Relaxed structures: Pbcn Mo2C(101) on P63/mmc Sm(0001)

1 cell of Mo2C(101) on 4 of Sm(0001), with [010] along [1-100]; the film is strained by +4.0% and +3.3% in the plane and −2.7% along its normal. The learned potential PET-MAD placed the film on the substrate, for up to three pairs of terminations. DFT then relaxed up to 6 Å on each side of the interface, with the rest of the substrate held and the rest of the film rigid, and the same atoms of each slab alone.

The interface (14 C, 28 Mo and 16 Sm atoms), relaxed in r2SCAN+rVV10:
58
Lattice="0 6.2897 0 -7.2627 0 0 0 0 34.56" pbc="T T F"
Sm -7.261 2.089 6.666
Sm -3.63 2.089 6.666
Sm -5.445 5.234 6.666
Sm -1.814 5.234 6.666
Sm -7.257 0.001 9.451
Sm -3.626 0.001 9.451
Sm -5.442 3.146 9.451
Sm -1.81 3.146 9.451
Sm -1.695 0.95 12.278
Sm -3.749 4.142 12.29
Sm -0.064 4.194 12.379
Sm -5.362 1.024 12.484
Sm -2.146 2.919 15.115
Sm -3.095 6.059 15.264
Sm -5.954 3.121 15.512
Sm -6.83 0.004 15.766
Mo -4.143 1.473 17.351
C -2.735 3.036 17.497
Mo -4.266 4.528 17.544
C -6.367 4.589 17.503
Mo -1.325 1.504 17.949
Mo -1.178 4.482 17.854
Mo -6.296 2.889 18.858
Mo -6.235 6.065 19.01
C -1.105 6.084 19.219
C -4.752 1.368 19.259
Mo -3.226 6.07 19.454
Mo -3.237 2.947 19.572
Mo -0.942 1.429 20.618
Mo -0.959 4.549 20.692
C -6.734 2.977 20.891
C -3.086 4.577 20.959
Mo -5.228 4.536 21.209
Mo -5.246 1.463 21.252
Mo -2.929 2.959 22.345
Mo -2.969 6.121 22.386
C -1.459 1.391 22.641
C -5.097 6.1 22.639
Mo -0.004 2.957 22.936
Mo -7.223 6.103 22.887
Mo -4.904 1.402 24.046
Mo -4.946 4.564 24.078
C -7.092 4.565 24.296
C -3.487 2.982 24.361
Mo -2.031 1.407 24.634
Mo -1.943 4.511 24.597
Mo -6.926 2.999 25.739
Mo -6.94 6.029 25.838
C -5.46 1.356 26.042
C -1.819 6.087 26.066
Mo -3.93 6.108 26.271
Mo -3.919 2.878 26.381
Mo -1.513 1.569 27.212
Mo -1.779 4.41 27.33
C -3.855 4.563 27.649
Mo -5.922 4.503 27.685
Mo -6.185 1.514 27.861
C -0.241 3.107 27.971

The strained slab of Pbcn Mo2C(101) alone (14 C and 28 Mo atoms), relaxed in r2SCAN+rVV10:
42
Lattice="0 6.2897 0 -7.2627 0 0 0 0 24" pbc="T T F"
C -2.666 3.138 6.643
Mo -3.955 1.499 6.772
C -6.32 4.583 6.95
Mo -4.251 4.518 6.977
Mo -1.098 4.416 7.274
Mo -1.369 1.595 7.422
Mo -6.245 2.872 8.247
Mo -6.255 6.118 8.324
C -1.102 6.08 8.547
C -4.705 1.37 8.585
Mo -3.239 6.042 8.803
Mo -3.247 3.011 8.868
Mo -0.908 1.413 9.98
Mo -0.959 4.542 10.021
C -6.704 2.959 10.252
C -3.071 4.571 10.34
Mo -5.219 1.429 10.589
Mo -5.206 4.54 10.575
Mo -2.915 2.952 11.704
Mo -2.954 6.114 11.745
C -1.445 1.384 12
C -5.082 6.093 11.998
Mo -7.208 6.096 12.246
Mo -7.252 2.951 12.295
Mo -4.889 1.395 13.405
Mo -4.932 4.558 13.437
C -3.473 2.975 13.72
C -7.077 4.558 13.655
Mo -2.016 1.4 13.993
Mo -1.929 4.505 13.956
Mo -6.911 2.992 15.098
Mo -6.925 6.022 15.197
C -5.445 1.349 15.401
C -1.805 6.081 15.425
Mo -3.915 6.101 15.63
Mo -3.904 2.871 15.74
Mo -1.498 1.562 16.571
Mo -1.764 4.404 16.689
Mo -5.907 4.496 17.044
C -3.84 4.556 17.008
Mo -6.171 1.507 17.22
C -0.226 3.101 17.33

The interface (14 C, 28 Mo and 16 Sm atoms), relaxed in r2SCAN+rVV10:
58
Lattice="0 6.2897 0 -7.2627 0 0 0 0 35.84" pbc="T T F"
Sm -7.261 2.089 7.066
Sm -3.63 2.089 7.066
Sm -5.445 5.234 7.066
Sm -1.814 5.234 7.066
Sm -7.257 0.001 9.851
Sm -3.626 0.001 9.851
Sm -5.442 3.146 9.851
Sm -1.81 3.146 9.851
Sm -7.221 4.199 12.615
Sm -5.338 1.011 12.752
Sm -3.718 4.254 12.767
Sm -1.772 0.934 12.871
Sm -1.737 3.434 15.318
Sm -5.609 2.988 15.644
Sm -6.65 6.055 15.776
Sm -3.322 0.75 16.849
C -1.998 2.774 17.64
C -5.692 4.411 17.665
Mo -3.616 4.135 17.802
Mo -0.561 1.343 18.094
Mo -0.497 4.29 18.067
Mo -5.583 2.577 19.014
Mo -5.577 5.816 19.192
C -4.078 1.062 19.307
C -0.455 5.885 19.387
Mo -2.597 2.561 19.663
Mo -2.568 5.834 19.681
Mo -0.27 1.145 20.803
Mo -0.26 4.239 20.849
C -6.027 2.693 21.053
C -2.399 4.243 21.08
Mo -4.527 4.278 21.317
Mo -4.573 1.138 21.376
Mo -2.231 2.657 22.484
Mo -2.285 5.812 22.519
C -0.763 1.085 22.799
C -4.401 5.795 22.797
Mo -6.527 5.798 23.045
Mo -6.571 2.652 23.094
Mo -4.201 1.093 24.202
Mo -4.268 4.237 24.221
C -2.753 2.675 24.453
C -6.413 4.263 24.481
Mo -1.336 1.083 24.812
Mo -1.277 4.254 24.785
Mo -6.253 2.66 25.881
Mo -6.278 5.7 26.031
C -4.801 1.013 26.167
C -1.161 5.818 26.308
Mo -3.315 2.646 26.428
Mo -3.286 5.724 26.559
Mo -0.949 1.293 27.512
Mo -1.037 4.089 27.507
Mo -5.254 4.158 27.89
Mo -5.244 1.296 28.076
C -6.758 2.708 28.084
C -3.098 4.236 28.052
Mo -3.006 2.385 28.867

The strained slab of Pbcn Mo2C(101) alone (14 C and 28 Mo atoms), relaxed in r2SCAN+rVV10:
42
Lattice="0 6.2897 0 -7.2627 0 0 0 0 25.6" pbc="T T F"
C -1.859 2.909 7.141
C -5.562 4.322 7.38
Mo -3.472 4.197 7.461
Mo -0.341 4.244 7.693
Mo -0.665 1.371 7.775
Mo -5.58 2.582 8.663
Mo -5.538 5.864 8.769
C -4.072 1.086 8.884
C -0.436 5.854 8.906
Mo -2.634 2.603 9.143
Mo -2.588 5.87 9.16
Mo -0.194 1.102 10.344
Mo -0.265 4.307 10.404
C -6.022 2.708 10.636
C -2.389 4.277 10.637
Mo -4.493 4.266 10.918
Mo -4.541 1.175 10.984
Mo -2.232 2.657 12.03
Mo -2.262 5.818 12.109
C -0.748 1.097 12.356
C -4.385 5.807 12.354
Mo -6.511 5.809 12.602
Mo -6.555 2.664 12.651
Mo -4.185 1.105 13.758
Mo -4.252 4.249 13.778
C -2.737 2.687 14.01
C -6.397 4.274 14.038
Mo -1.261 4.266 14.341
Mo -1.32 1.095 14.369
Mo -6.237 2.672 15.438
Mo -6.263 5.712 15.588
C -4.785 1.025 15.724
C -1.145 5.83 15.864
Mo -3.299 2.658 15.985
Mo -3.27 5.736 16.116
Mo -0.933 1.304 17.069
Mo -1.021 4.101 17.064
Mo -5.238 4.17 17.446
Mo -5.228 1.308 17.632
C -6.742 2.72 17.641
C -3.082 4.247 17.608
Mo -2.99 2.397 18.424

The interface (14 C, 28 Mo and 16 Sm atoms), relaxed in r2SCAN+rVV10:
58
Lattice="0 6.2897 0 -7.2627 0 0 0 0 34.56" pbc="T T F"
Sm -7.261 2.089 6.575
Sm -3.63 2.089 6.575
Sm -5.445 5.234 6.575
Sm -1.814 5.234 6.575
Sm -7.257 0.001 9.36
Sm -3.626 0.001 9.36
Sm -5.442 3.146 9.36
Sm -1.81 3.146 9.36
Sm -5.44 1.099 12.17
Sm -7.227 4.123 12.191
Sm -1.929 1.14 12.338
Sm -3.615 4.218 12.319
Sm -7.189 6.243 14.712
Sm -3.987 6.213 15.287
Sm -5.115 3.111 15.537
Sm -1.608 3.352 15.71
Mo -1.611 0.466 16.767
Mo -6.544 1.475 17.509
C -4.998 0.015 17.67
Mo -6.533 4.823 17.67
C -1.397 4.824 17.672
Mo -3.564 1.58 18.054
Mo -3.495 4.812 18.132
Mo -1.191 3.211 19.103
Mo -1.125 6.275 19.26
C -3.325 3.182 19.436
C -6.947 1.642 19.493
Mo -5.477 3.219 19.686
Mo -5.465 0.06 19.778
Mo -3.204 1.597 20.861
Mo -3.222 4.73 20.915
C -1.749 0.044 21.217
C -5.347 4.72 21.19
Mo -0.263 1.599 21.484
Mo -0.199 4.779 21.462
Mo -5.178 0.057 22.593
Mo -5.218 3.184 22.634
C -3.708 1.625 22.89
C -0.084 3.205 22.887
Mo -2.209 3.203 23.136
Mo -2.253 0.058 23.184
Mo -7.158 1.597 24.251
Mo -7.229 4.693 24.376
C -2.097 4.76 24.589
C -5.744 6.289 24.584
Mo -4.197 4.772 24.849
Mo -4.283 1.601 24.869
Mo -1.825 0.152 26.023
Mo -1.894 3.156 26.037
C -4.05 3.147 26.308
C -0.399 1.653 26.367
Mo -6.205 3.122 26.463
Mo -6.151 0.154 26.572
Mo -3.793 1.338 27.441
Mo -4.122 4.771 27.547
C -6.176 4.704 27.841
Mo -0.982 4.816 27.786
C -2.556 6.118 28.059

The strained slab of Pbcn Mo2C(101) alone (14 C and 28 Mo atoms), relaxed in r2SCAN+rVV10:
42
Lattice="0 6.2897 0 -7.2627 0 0 0 0 25.6" pbc="T T F"
Mo -1.469 0.429 7.143
C -5.012 6.259 7.874
Mo -6.499 1.424 7.957
C -1.389 4.83 7.963
Mo -6.5 4.818 8.179
Mo -3.472 4.943 8.53
Mo -3.551 1.37 8.561
Mo -1.239 3.244 9.409
Mo -1.207 0.097 9.578
C -3.343 3.184 9.746
C -6.962 1.666 9.867
Mo -5.48 3.266 10.002
Mo -5.527 0.034 10.136
Mo -3.176 1.634 11.215
Mo -3.229 4.734 11.256
C -1.75 0.044 11.584
C -5.351 4.719 11.554
Mo -0.277 1.602 11.841
Mo -0.218 4.771 11.82
Mo -5.192 0.06 12.955
Mo -5.232 3.187 12.996
C -0.097 3.208 13.249
C -3.722 1.628 13.252
Mo -2.266 0.061 13.546
Mo -2.223 3.206 13.498
Mo -7.172 1.6 14.613
Mo -7.242 4.697 14.737
C -5.757 0.002 14.945
C -2.11 4.763 14.951
Mo -4.296 1.605 15.23
Mo -4.21 4.776 15.211
Mo -1.839 0.155 16.385
Mo -1.908 3.159 16.399
C -0.412 1.656 16.728
C -4.063 3.15 16.669
Mo -6.218 3.125 16.824
Mo -6.165 0.157 16.934
Mo -3.806 1.341 17.803
Mo -4.135 4.774 17.909
Mo -0.996 4.819 18.148
C -6.189 4.707 18.203
C -2.569 6.121 18.421
